Relaxed crystal structures

TbAlH6 (R-3m), relaxed in r2SCAN:
{"group": "R-3m", "cell": {"a": 6.246, "c": 5.998}, "sites": [["Tb", "3a", 0, 0, 0], ["Al", "3b", 0, 0, 0.5], ["H", "18h", 0.1213, 0.8787, 0.6816]]}

TbAlH6 (R-3), relaxed in r2SCAN:
{"group": "R-3", "cell": {"a": 6.224, "c": 5.991}, "sites": [["Tb", "3a", 0, 0, 0], ["Al", "3b", 0, 0, 0.5], ["H", "18f", 0.1548, 0.9139, 0.6823]]}

KTbSe4 (P4/nbm), relaxed in r2SCAN:
{"group": "P4/nbm", "origin": 2, "cell": {"a": 6.269, "c": 8.267}, "sites": [["K", "2a", 0.25, 0.25, 0], ["Tb", "2b", 0.25, 0.25, 0.5], ["Se", "8m", 0.1145, 0.8855, 0.2914]]}

CsTbSe4 (P4/nbm), relaxed in r2SCAN:
{"group": "P4/nbm", "origin": 2, "cell": {"a": 6.309, "c": 9.009}, "sites": [["Cs", "2a", 0.25, 0.25, 0], ["Tb", "2b", 0.25, 0.25, 0.5], ["Se", "8m", 0.1153, 0.8847, 0.3102]]}

NaTbSe2 (R-3m), relaxed in r2SCAN:
{"group": "R-3m", "cell": {"a": 4.137, "c": 20.767}, "sites": [["Na", "3a", 0, 0, 0], ["Tb", "3b", 0, 0, 0.5], ["Se", "6c", 0, 0, 0.244]]}
